Relaxed structures: Cmcm ScSi(010) on P21/m PbTi3O7(100)

3 cells of ScSi(010) on 1 of PbTi3O7(100), with [100] along [010]; the film is strained by −2.4% and −4.5% in the plane and +1.4% along its normal. The learned potential PET-MAD placed the film on the substrate, for up to three pairs of terminations. DFT then relaxed up to 6 Å on each side of the interface, with the rest of the substrate held and the rest of the film rigid, and the same atoms of each slab alone.

The interface (42 O, 6 Pb, 18 Sc, 18 Si and 18 Ti atoms), relaxed in r2SCAN+rVV10:
102
Lattice="3.8079 0 0 0 10.7219 0 0 0 48" pbc="T T F"
Pb 2.676 4.617 7.19
O 1.058 6.358 7.535
O 0.904 3.631 8.191
O 0.967 9.135 8.627
O 2.85 0.628 8.754
Ti 2.87 9.646 8.996
Ti 0.983 7.157 9.082
O 2.878 7.548 9.448
Ti 0.921 3.531 10.016
O 0.952 5.494 10.073
O 2.834 3.2 10.159
O 0.935 1.581 10.511
Ti 2.84 1.295 10.652
O 2.861 9.925 10.834
O 0.963 7.807 11.381
Ti 2.865 8.136 11.697
O 0.942 3.971 12.041
Ti 0.963 5.779 12.014
O 2.862 6.202 12.03
O 2.846 1.447 12.512
O 2.856 8.655 13.373
Pb 0.952 0.259 13.616
Pb 2.856 3.487 13.707
O 0.952 5.813 13.95
O 0.952 2.308 14.746
O 0.952 8.257 15.332
Ti 2.856 8.668 15.312
O 2.856 10.488 15.287
Ti 0.952 6.254 15.664
O 2.856 6.673 15.986
O 0.952 4.526 16.487
Ti 0.952 2.537 16.586
O 2.856 2.223 16.75
O 0.952 0.587 17.091
Ti 2.856 0.273 17.255
O 2.856 9.005 17.354
O 0.952 6.858 17.855
Ti 2.856 7.278 18.177
Ti 0.952 4.864 18.529
O 2.856 5.274 18.509
O 0.952 3.043 18.554
O 2.856 0.502 19.095
O 2.856 7.719 19.891
Pb 0.952 10.045 20.134
Pb 2.856 2.55 20.225
O 0.952 4.876 20.468
O 0.952 1.346 21.434
O 0.952 7.351 21.817
O 2.856 9.658 21.803
Ti 2.856 7.737 21.856
Ti 0.952 5.371 22.148
O 2.856 5.718 22.49
O 0.952 3.617 23.123
Ti 0.952 1.539 23.239
Ti 2.856 10.043 23.627
O 2.856 1.398 23.726
O 2.856 8.124 23.815
O 0.952 10.37 23.842
O 0.952 6.033 24.27
Ti 2.856 6.177 24.607
Ti 0.952 4.119 24.929
O 0.952 2.187 25.374
O 2.856 4.189 25.357
Sc 2.856 1.721 25.955
Pb 0.952 8.658 25.974
O 2.856 10.445 26.105
O 2.856 6.923 26.258
Sc 2.856 6.526 28.213
Sc 2.856 10.25 28.185
Si 0.952 1.36 28.745
Si 0.952 4.732 28.8
Si 0.952 8.403 28.88
Si 0.952 3.035 30.396
Si 0.952 6.561 30.401
Si 0.952 10.248 30.382
Sc 2.856 1.282 30.989
Sc 2.856 4.795 30.993
Sc 2.856 8.415 31.012
Sc 0.952 3.041 33.151
Sc 0.952 6.615 33.151
Sc 0.952 10.189 33.151
Si 2.856 1.254 33.781
Si 2.856 4.829 33.781
Si 2.856 8.402 33.781
Si 2.856 3.042 35.374
Si 2.856 6.616 35.374
Si 2.856 10.19 35.374
Sc 0.952 1.254 36.005
Sc 0.952 4.828 36.005
Sc 0.952 8.402 36.005
Sc 2.857 3.041 38.124
Sc 2.857 6.615 38.124
Sc 2.857 10.189 38.124
Si 0.952 1.255 38.77
Si 0.952 4.829 38.77
Si 0.952 8.403 38.77
Si 0.954 3.044 40.352
Si 0.954 6.618 40.352
Si 0.954 10.192 40.352
Sc 2.858 1.258 40.889
Sc 2.858 4.832 40.889
Sc 2.858 8.406 40.889

The strained slab of Cmcm ScSi(010) alone (18 Sc and 18 Si atoms), relaxed in r2SCAN+rVV10:
36
Lattice="3.8079 0 0 0 10.7219 0 0 0 25.92" pbc="T T F"
Sc 2.859 2.988 6.656
Sc 2.859 6.562 6.656
Sc 2.859 10.136 6.656
Si 0.955 1.201 7.133
Si 0.955 4.775 7.133
Si 0.955 8.349 7.133
Si 0.955 2.988 8.762
Si 0.955 6.562 8.762
Si 0.955 10.136 8.762
Sc 2.859 1.201 9.364
Sc 2.859 4.775 9.364
Sc 2.859 8.349 9.364
Sc 0.955 2.987 11.534
Sc 0.955 6.561 11.534
Sc 0.955 10.135 11.534
Si 2.859 1.201 12.164
Si 2.859 4.775 12.164
Si 2.859 8.349 12.164
Si 2.858 2.988 13.757
Si 2.858 6.562 13.757
Si 2.858 10.136 13.757
Sc 0.955 1.201 14.388
Sc 0.955 4.775 14.388
Sc 0.955 8.348 14.388
Sc 2.86 2.987 16.507
Sc 2.86 6.561 16.507
Sc 2.86 10.135 16.507
Si 0.955 1.202 17.153
Si 0.955 4.776 17.153
Si 0.955 8.35 17.153
Si 0.957 2.991 18.735
Si 0.957 6.565 18.735
Si 0.957 10.139 18.735
Sc 2.861 1.204 19.271
Sc 2.861 4.778 19.271
Sc 2.861 8.352 19.271
